Relaxed structures from a DFT study of dicobalt hexacarbonyl tert-butylacetylene adsorbed on TiN(111), with a full layer of O in the places of the next N, and H on one O in three

They can include metastable forms and reference structures, such as a clean host or a free molecule. Learned potentials proposed many of the starting structures, and made any amorphous part.

A slab (C12Co2H17N63O48Ti84), relaxed in r2SCAN+rVV10 with the first 84 atoms held:
226
Lattice="13.6884 0 0 -6.8442 11.8545 0 0 0 34" pbc="T T F"
O 4.563 0 5
O 1.629 0.565 5
O 12.385 1.129 5
O 9.452 1.694 5
O 6.518 2.258 5
O 3.585 2.822 5
O 0.652 3.387 5
O -2.281 3.951 5
O 8.474 4.516 5
O 5.541 5.08 5
O 2.607 5.645 5
O -0.326 6.21 5
O -3.259 6.774 5
O 7.496 7.338 5
O 4.563 7.903 5
O 1.63 8.467 5
O -1.304 9.032 5
O -4.237 9.597 5
O 6.518 10.161 5
O 3.585 10.726 5
O 0.652 11.29 5
Ti 9.126 0 5.95
Ti 6.192 0.565 5.95
Ti 3.259 1.129 5.95
Ti 0.326 1.694 5.95
Ti 11.081 2.258 5.95
Ti 8.148 2.822 5.95
Ti 5.215 3.387 5.95
Ti 2.281 3.951 5.95
Ti -0.652 4.516 5.95
Ti 10.103 5.08 5.95
Ti 7.17 5.645 5.95
Ti 4.237 6.21 5.95
Ti 1.304 6.774 5.95
Ti -1.63 7.338 5.95
Ti -4.563 7.903 5.95
Ti 6.192 8.467 5.95
Ti 3.259 9.032 5.95
Ti 0.326 9.597 5.95
Ti -2.607 10.161 5.95
Ti -5.541 10.726 5.95
Ti 5.215 11.29 5.95
N 0 0 7.17
N 10.755 0.565 7.17
N 7.822 1.129 7.17
N 4.889 1.694 7.17
N 1.956 2.258 7.17
N -0.978 2.822 7.17
N 9.777 3.387 7.17
N 6.844 3.951 7.17
N 3.911 4.516 7.17
N 0.978 5.08 7.17
N -1.956 5.645 7.17
N 8.8 6.21 7.17
N 5.867 6.774 7.17
N 2.933 7.338 7.17
N 0 7.903 7.17
N -2.933 8.467 7.17
N 7.822 9.032 7.17
N 4.889 9.597 7.17
N 1.956 10.161 7.17
N -0.978 10.726 7.17
N -3.911 11.29 7.17
Ti 4.563 0 8.389
Ti 1.629 0.565 8.389
Ti 12.385 1.129 8.389
Ti 9.452 1.694 8.389
Ti 6.518 2.258 8.389
Ti 3.585 2.822 8.389
Ti 0.652 3.387 8.389
Ti -2.281 3.951 8.389
Ti 8.474 4.516 8.389
Ti 5.541 5.08 8.389
Ti 2.607 5.645 8.389
Ti -0.326 6.21 8.389
Ti -3.259 6.774 8.389
Ti 7.496 7.338 8.389
Ti 4.563 7.903 8.389
Ti 1.63 8.467 8.389
Ti -1.304 9.032 8.389
Ti -4.237 9.597 8.389
Ti 6.518 10.161 8.389
Ti 3.585 10.726 8.389
Ti 0.652 11.29 8.389
N 9.124 0.002 9.612
N 6.199 0.566 9.613
N 3.262 1.125 9.613
N 0.325 1.694 9.613
N 11.088 2.258 9.613
N 8.149 2.819 9.612
N 5.214 3.389 9.614
N 2.289 3.951 9.613
N -0.65 4.511 9.611
N 10.101 5.082 9.612
N 7.177 5.645 9.614
N 4.24 6.205 9.613
N 1.303 6.775 9.611
N -1.623 7.338 9.611
N -4.561 7.899 9.613
N 6.192 8.469 9.614
N 3.267 9.032 9.612
N 0.328 9.593 9.611
N -2.609 10.163 9.612
N -5.534 10.726 9.614
N 5.217 11.286 9.613
Ti 10.76 0.563 10.834
Ti 7.828 1.131 10.849
Ti 4.894 1.691 10.835
Ti 1.961 2.255 10.836
Ti -0.972 2.82 10.849
Ti 9.783 3.384 10.834
Ti 6.849 3.951 10.837
Ti 0.984 5.076 10.831
Ti -1.951 5.643 10.831
Ti 5.872 6.77 10.836
Ti 2.937 7.337 10.832
Ti 0.005 7.903 10.848
Ti -2.927 8.464 10.832
Ti 7.826 9.03 10.836
Ti 1.961 10.158 10.831
Ti -0.973 10.724 10.831
Ti -6.838 11.849 10.837
Ti 3.917 4.515 10.851
Ti 8.804 6.208 10.851
Ti 4.894 9.596 10.852
Ti -3.905 11.289 10.852
N 1.644 0.552 12.07
N 12.391 1.137 12.069
N 9.443 1.688 12.066
N 6.531 2.249 12.07
N 3.592 2.832 12.071
N 0.644 3.379 12.064
N -2.269 3.94 12.064
N 8.48 4.527 12.07
N 5.533 5.075 12.072
N 2.62 5.635 12.065
N -0.32 6.218 12.063
N -3.265 6.769 12.065
N 7.509 7.328 12.071
N 4.57 7.913 12.067
N 1.621 8.462 12.062
N -1.289 9.021 12.064
N -4.231 9.606 12.068
N 6.511 10.155 12.071
N 3.599 10.716 12.066
N 0.658 11.3 12.065
N -2.289 11.85 12.066
Ti 0.392 1.64 13.248
Ti 2.208 3.924 13.249
Ti -0.633 4.59 13.244
Ti 10.168 5.027 13.246
Ti 1.365 6.723 13.245
Ti 3.186 9.004 13.245
Ti 0.344 9.668 13.248
Ti -2.542 10.108 13.242
Ti 2.346 11.801 13.245
Ti 6.118 0.537 13.25
Ti 3.277 1.205 13.257
Ti 11.006 2.229 13.251
Ti 8.168 2.901 13.251
Ti 5.278 3.335 13.255
Ti 7.096 5.619 13.26
Ti 4.253 6.287 13.253
Ti -1.699 7.311 13.251
Ti -4.541 7.979 13.252
Ti 6.257 8.416 13.254
Ti -5.614 10.698 13.258
Ti 5.233 11.365 13.256
O 10.759 0.561 14.269
O 4.898 1.688 14.27
O 1.961 2.257 14.269
O 9.787 3.385 14.268
O 6.853 3.947 14.271
O 0.977 5.077 14.259
O -1.942 5.638 14.26
O 5.87 6.772 14.269
O 2.934 7.336 14.261
O -2.92 8.463 14.261
O 7.832 9.027 14.269
O 1.957 10.162 14.259
O -0.965 10.723 14.26
O -6.838 11.853 14.269
O 7.828 1.126 14.381
O -0.973 2.819 14.381
O 3.909 4.518 14.382
O 8.814 6.209 14.384
O 0.007 7.899 14.389
O 4.885 9.59 14.382
O -3.898 11.281 14.383
H 7.831 1.129 15.344
H -0.971 2.812 15.343
H 3.863 4.554 15.344
H 8.869 6.224 15.346
H 4.824 9.565 15.343
H -3.852 11.237 15.345
H 0.019 7.893 15.359
O 2.258 5.678 16.809
O 2.919 9.116 16.807
O -2.178 10.023 16.843
O -2.81 6.712 16.851
C 1.273 6.08 17.227
C -1.731 6.686 17.226
C 1.853 9.106 17.221
C -1.164 9.65 17.216
Co -0.171 6.658 18.108
Co 0.297 9.105 18.099
C -0.515 5.186 18.988
C 0.517 10.605 18.97
H 3.46 8.119 19.233
H 3.119 6.384 19.25
C -0.613 8.015 19.432
O -0.772 4.215 19.536
C 0.701 7.764 19.494
O 0.634 11.606 19.514
C 3.146 7.286 19.862
H -1.482 8.184 20.048
C 1.79 7.559 20.508
H 3.902 7.146 20.637
H 1.396 5.439 20.827
H 2.231 9.674 20.791
C 1.402 6.368 21.398
C 1.885 8.822 21.377
H 0.414 6.51 21.84
H 0.919 9.073 21.819
H 2.13 6.263 22.205
H 2.602 8.656 22.184

A slab (C12Co2H17N63O48Ti84), relaxed in rev-vdW-DF2 with the first 84 atoms held:
226
Lattice="13.7076 0 0 -6.8538 11.8711 0 0 0 34.0476" pbc="T T F"
O 4.569 0 5.007
O 1.631 0.566 5.007
O 12.402 1.131 5.007
O 9.465 1.696 5.007
O 6.527 2.261 5.007
O 3.59 2.826 5.007
O 0.653 3.392 5.007
O -2.284 3.956 5.007
O 8.486 4.522 5.007
O 5.549 5.087 5.007
O 2.611 5.653 5.007
O -0.327 6.219 5.007
O -3.264 6.784 5.007
O 7.506 7.348 5.007
O 4.569 7.914 5.007
O 1.632 8.479 5.007
O -1.306 9.045 5.007
O -4.243 9.61 5.007
O 6.527 10.175 5.007
O 3.59 10.741 5.007
O 0.653 11.306 5.007
Ti 9.139 0 5.958
Ti 6.201 0.566 5.958
Ti 3.264 1.131 5.958
Ti 0.327 1.696 5.958
Ti 11.097 2.261 5.958
Ti 8.159 2.826 5.958
Ti 5.222 3.392 5.958
Ti 2.284 3.956 5.958
Ti -0.653 4.522 5.958
Ti 10.117 5.087 5.958
Ti 7.18 5.653 5.958
Ti 4.243 6.219 5.958
Ti 1.306 6.784 5.958
Ti -1.632 7.348 5.958
Ti -4.569 7.914 5.958
Ti 6.201 8.479 5.958
Ti 3.264 9.045 5.958
Ti 0.327 9.61 5.958
Ti -2.611 10.175 5.958
Ti -5.549 10.741 5.958
Ti 5.222 11.306 5.958
N 0 0 7.18
N 10.77 0.566 7.18
N 7.833 1.131 7.18
N 4.896 1.696 7.18
N 1.959 2.261 7.18
N -0.979 2.826 7.18
N 9.791 3.392 7.18
N 6.854 3.956 7.18
N 3.917 4.522 7.18
N 0.979 5.087 7.18
N -1.959 5.653 7.18
N 8.812 6.219 7.18
N 5.875 6.784 7.18
N 2.937 7.348 7.18
N 0 7.914 7.18
N -2.937 8.479 7.18
N 7.833 9.045 7.18
N 4.896 9.61 7.18
N 1.959 10.175 7.18
N -0.979 10.741 7.18
N -3.917 11.306 7.18
Ti 4.569 0 8.401
Ti 1.631 0.566 8.401
Ti 12.402 1.131 8.401
Ti 9.465 1.696 8.401
Ti 6.527 2.261 8.401
Ti 3.59 2.826 8.401
Ti 0.653 3.392 8.401
Ti -2.284 3.956 8.401
Ti 8.486 4.522 8.401
Ti 5.549 5.087 8.401
Ti 2.611 5.653 8.401
Ti -0.327 6.219 8.401
Ti -3.264 6.784 8.401
Ti 7.506 7.348 8.401
Ti 4.569 7.914 8.401
Ti 1.632 8.479 8.401
Ti -1.306 9.045 8.401
Ti -4.243 9.61 8.401
Ti 6.527 10.175 8.401
Ti 3.59 10.741 8.401
Ti 0.653 11.306 8.401
N 9.137 0.001 9.627
N 6.209 0.566 9.626
N 3.266 1.127 9.624
N 0.325 1.698 9.625
N 11.102 2.261 9.627
N 8.161 2.822 9.626
N 5.221 3.394 9.626
N 2.292 3.958 9.626
N -0.65 4.519 9.625
N 10.116 5.089 9.627
N 7.187 5.653 9.627
N 4.245 6.214 9.627
N 1.306 6.784 9.626
N -1.625 7.349 9.626
N -4.568 7.909 9.625
N 6.199 8.48 9.626
N 3.271 9.044 9.627
N 0.329 9.605 9.625
N -2.611 10.177 9.624
N -5.542 10.74 9.625
N 5.223 11.301 9.626
Ti 4.902 1.693 10.847
Ti 1.963 2.26 10.846
Ti 0.985 5.084 10.85
Ti -1.953 5.652 10.847
Ti -2.933 8.476 10.847
Ti 7.836 9.042 10.848
Ti 1.964 10.172 10.85
Ti -0.972 10.738 10.846
Ti -6.85 11.868 10.846
Ti 10.774 0.564 10.851
Ti 7.838 1.129 10.867
Ti -0.975 2.825 10.865
Ti 9.795 3.389 10.85
Ti 6.859 3.956 10.851
Ti 3.922 4.522 10.868
Ti 8.817 6.217 10.867
Ti 5.88 6.78 10.851
Ti 2.942 7.346 10.85
Ti 0.008 7.912 10.865
Ti 4.9 9.608 10.867
Ti -3.911 11.305 10.862
N 1.645 0.557 12.076
N 12.406 1.141 12.08
N 9.456 1.69 12.085
N 6.541 2.251 12.082
N 3.596 2.835 12.081
N 0.646 3.388 12.079
N -2.273 3.947 12.082
N 8.491 4.532 12.086
N 5.541 5.083 12.085
N 2.626 5.642 12.085
N -0.32 6.229 12.082
N -3.271 6.777 12.081
N 7.52 7.338 12.084
N 4.575 7.922 12.086
N 1.624 8.473 12.083
N -1.29 9.033 12.079
N -4.235 9.618 12.075
N 6.519 10.169 12.079
N 3.602 10.73 12.083
N 0.66 11.315 12.083
N -2.292 11.866 12.077
Ti 6.127 0.537 13.267
Ti 3.281 1.204 13.266
Ti 0.387 1.651 13.253
Ti 11.025 2.233 13.274
Ti 8.178 2.901 13.273
Ti 5.284 3.338 13.266
Ti 2.213 3.927 13.271
Ti -0.635 4.597 13.266
Ti 10.182 5.035 13.268
Ti 7.107 5.625 13.276
Ti 4.262 6.293 13.278
Ti 1.371 6.727 13.267
Ti -1.705 7.32 13.268
Ti -4.551 7.991 13.267
Ti 6.267 8.428 13.267
Ti 3.19 9.016 13.269
Ti 0.345 9.687 13.269
Ti -2.547 10.124 13.26
Ti -5.612 10.708 13.251
Ti 5.24 11.381 13.264
Ti 2.349 11.818 13.271
O 0.008 -0.001 14.289
O 10.78 0.56 14.298
O 4.898 1.691 14.29
O 1.962 2.25 14.299
O 9.799 3.39 14.295
O 6.859 3.952 14.294
O 0.985 5.081 14.295
O -1.951 5.651 14.292
O 5.884 6.784 14.298
O 2.943 7.346 14.297
O -2.927 8.48 14.285
O 7.841 9.048 14.299
O 1.965 10.171 14.296
O -0.975 10.735 14.29
O 7.831 1.125 14.411
O -0.976 2.828 14.4
O 3.923 4.513 14.405
O 8.822 6.221 14.41
O 0.005 7.91 14.407
O 4.9 9.607 14.409
O -3.9 11.297 14.393
H 7.796 1.115 15.384
H -0.976 2.883 15.375
H 3.934 4.445 15.379
H 8.843 6.244 15.384
H 0.002 7.902 15.38
H 4.89 9.594 15.383
H -3.893 11.297 15.377
H 1.161 0.239 15.921
H 6.683 9.552 16.782
C 1.451 0.138 16.965
H 5.341 11.826 17.002
O 5.505 0.318 17.154
O 3.749 3.288 17.192
O -3.904 8.415 17.161
O -0.506 3.128 17.354
C -3.944 9.523 17.47
C -2.392 11.807 17.452
C 2.972 2.573 17.658
C 0.356 2.494 17.795
C 6.505 9.457 17.865
H 5.528 8.977 18.033
Co -3.982 11.197 18.047
C -5.934 11.556 18.113
C 5.312 11.65 18.09
Co 1.699 1.51 18.332
H 7.276 8.788 18.272
H 4.388 11.102 18.329
H 12.118 0.753 18.598
C 6.533 10.834 18.563
C -3.67 10.89 19.783
C 1.696 1.704 20.123
C 6.482 10.65 20.082
H 5.569 10.107 20.368
H 7.346 10.071 20.441
H 6.478 11.62 20.599
O -3.483 10.689 20.901
O 1.666 1.842 21.264

A slab (C12Co2H17N63O48Ti84), relaxed in vdW-DF2 with the first 84 atoms held:
226
Lattice="14.0279 0 0 -7.014 12.1485 0 0 0 34.8432" pbc="T T F"
O 4.676 0 5.124
O 1.669 0.579 5.124
O 12.692 1.157 5.124
O 9.686 1.736 5.124
O 6.68 2.314 5.124
O 3.674 2.892 5.124
O 0.668 3.471 5.124
O -2.338 4.049 5.124
O 8.684 4.628 5.124
O 5.678 5.206 5.124
O 2.672 5.785 5.124
O -0.334 6.364 5.124
O -3.34 6.942 5.124
O 7.682 7.52 5.124
O 4.676 8.099 5.124
O 1.67 8.677 5.124
O -1.336 9.256 5.124
O -4.342 9.835 5.124
O 6.68 10.413 5.124
O 3.674 10.992 5.124
O 0.668 11.57 5.124
Ti 9.352 0 6.098
Ti 6.346 0.579 6.098
Ti 3.34 1.157 6.098
Ti 0.334 1.736 6.098
Ti 11.356 2.314 6.098
Ti 8.35 2.892 6.098
Ti 5.344 3.471 6.098
Ti 2.338 4.049 6.098
Ti -0.668 4.628 6.098
Ti 10.354 5.206 6.098
Ti 7.348 5.785 6.098
Ti 4.342 6.364 6.098
Ti 1.336 6.942 6.098
Ti -1.67 7.52 6.098
Ti -4.676 8.099 6.098
Ti 6.346 8.677 6.098
Ti 3.34 9.256 6.098
Ti 0.334 9.835 6.098
Ti -2.672 10.413 6.098
Ti -5.678 10.992 6.098
Ti 5.344 11.57 6.098
N 0 0 7.348
N 11.022 0.579 7.348
N 8.016 1.157 7.348
N 5.01 1.736 7.348
N 2.005 2.314 7.348
N -1.002 2.892 7.348
N 10.02 3.471 7.348
N 7.014 4.049 7.348
N 4.008 4.628 7.348
N 1.002 5.206 7.348
N -2.004 5.785 7.348
N 9.018 6.364 7.348
N 6.013 6.942 7.348
N 3.006 7.52 7.348
N 0 8.099 7.348
N -3.006 8.677 7.348
N 8.016 9.256 7.348
N 5.01 9.835 7.348
N 2.005 10.413 7.348
N -1.002 10.992 7.348
N -4.008 11.57 7.348
Ti 4.676 0 8.597
Ti 1.669 0.579 8.597
Ti 12.692 1.157 8.597
Ti 9.686 1.736 8.597
Ti 6.68 2.314 8.597
Ti 3.674 2.892 8.597
Ti 0.668 3.471 8.597
Ti -2.338 4.049 8.597
Ti 8.684 4.628 8.597
Ti 5.678 5.206 8.597
Ti 2.672 5.785 8.597
Ti -0.334 6.364 8.597
Ti -3.34 6.942 8.597
Ti 7.682 7.52 8.597
Ti 4.676 8.099 8.597
Ti 1.67 8.677 8.597
Ti -1.336 9.256 8.597
Ti -4.342 9.835 8.597
Ti 6.68 10.413 8.597
Ti 3.674 10.992 8.597
Ti 0.668 11.57 8.597
N 6.354 0.579 9.85
N 3.342 1.153 9.848
N 0.332 1.738 9.849
N -0.666 4.623 9.85
N -1.662 7.521 9.85
N 9.353 8.093 9.849
N 0.338 9.829 9.849
N -2.672 10.415 9.848
N -5.671 10.992 9.848
N 5.344 11.565 9.85
N 9.351 0.002 9.851
N 11.362 2.315 9.851
N 8.352 2.888 9.851
N 5.343 3.474 9.851
N 2.346 4.051 9.85
N 10.352 5.208 9.851
N 7.355 5.785 9.852
N 4.345 6.358 9.851
N 1.336 6.943 9.851
N 6.343 8.679 9.85
N 3.347 9.256 9.851
Ti 11.026 0.577 11.098
Ti 8.022 1.156 11.129
Ti 5.017 1.733 11.092
Ti 2.009 2.312 11.092
Ti -0.998 2.892 11.126
Ti 10.024 3.468 11.097
Ti 7.02 4.048 11.097
Ti 4.013 4.628 11.129
Ti 1.008 5.202 11.097
Ti -1.999 5.784 11.093
Ti 9.023 6.363 11.129
Ti 6.017 6.939 11.098
Ti 3.012 7.518 11.097
Ti 0.008 8.097 11.126
Ti -3.001 8.674 11.092
Ti 8.019 9.253 11.093
Ti 5.015 9.833 11.128
Ti 2.011 10.41 11.096
Ti -0.994 10.989 11.09
Ti -4.002 11.569 11.121
Ti -7.01 12.146 11.091
N 1.682 0.571 12.357
N 12.695 1.165 12.362
N 9.679 1.73 12.368
N 6.692 2.305 12.365
N 3.679 2.9 12.363
N 0.663 3.467 12.362
N -2.328 4.041 12.365
N 8.689 4.636 12.369
N 5.673 5.202 12.368
N 2.685 5.776 12.368
N -0.327 6.372 12.365
N -3.345 6.936 12.364
N 7.694 7.511 12.367
N 4.682 8.105 12.369
N 1.665 8.671 12.366
N -1.321 9.245 12.36
N -4.335 9.841 12.357
N 6.673 10.407 12.361
N 3.685 10.982 12.366
N 0.675 11.577 12.365
N -2.342 12.144 12.357
Ti 6.26 0.547 13.581
Ti 3.36 1.245 13.576
Ti 0.403 1.682 13.565
Ti 11.272 2.282 13.589
Ti 8.371 2.98 13.587
Ti 5.416 3.409 13.58
Ti 2.254 4.016 13.586
Ti -0.648 4.715 13.581
Ti 10.427 5.146 13.582
Ti 7.263 5.753 13.59
Ti 4.363 6.45 13.592
Ti 1.411 6.877 13.581
Ti -1.756 7.488 13.582
Ti -4.656 8.189 13.581
Ti 6.422 8.617 13.58
Ti 3.254 9.223 13.584
Ti 0.355 9.925 13.582
Ti -2.597 10.352 13.567
Ti -5.756 10.956 13.561
Ti 5.365 11.659 13.578
Ti 2.412 12.088 13.585
O 11.032 0.574 14.609
O 5.012 1.73 14.6
O 2.008 2.303 14.608
O 10.027 3.469 14.605
O 7.019 4.045 14.605
O 1.008 5.2 14.606
O -1.996 5.784 14.602
O 6.021 6.942 14.609
O 3.012 7.518 14.608
O -2.995 8.68 14.595
O 8.024 9.26 14.608
O 2.01 10.409 14.607
O -0.998 10.986 14.6
O -7.006 12.146 14.597
O 8.014 1.151 14.726
O -1 2.894 14.716
O 4.014 4.619 14.721
O 9.028 6.367 14.726
O 0.004 8.095 14.722
O 5.015 9.832 14.725
O -3.987 11.56 14.698
H 7.982 1.142 15.697
H -1.003 2.939 15.688
H 4.023 4.558 15.692
H 9.047 6.388 15.697
H 0.002 8.089 15.692
H 5.011 9.822 15.696
H -3.963 11.552 15.673
H 1.241 0.227 16.32
H 6.846 9.759 17.178
H 5.514 12.056 17.312
C 1.493 0.131 17.362
O 5.6 0.321 17.524
O 3.814 3.353 17.541
O -4.007 8.629 17.522
O -0.539 3.187 17.738
C -4.034 9.729 17.862
C -2.445 12.076 17.851
C 3.036 2.649 18.021
C 0.333 2.571 18.186
C 6.676 9.694 18.257
H 5.71 9.214 18.438
C 5.457 11.906 18.394
Co -4.074 11.444 18.475
C -6.078 11.83 18.485
H 4.54 11.356 18.621
Co 1.725 1.568 18.729
H 7.45 9.052 18.679
H 12.401 0.735 18.874
C 6.687 11.106 18.92
C -3.766 11.13 20.265
C 6.598 10.959 20.456
C 1.736 1.769 20.569
H 5.686 10.424 20.732
H 7.451 10.398 20.847
H 6.578 11.935 20.944
O -3.592 10.937 21.386
O 1.72 1.893 21.713
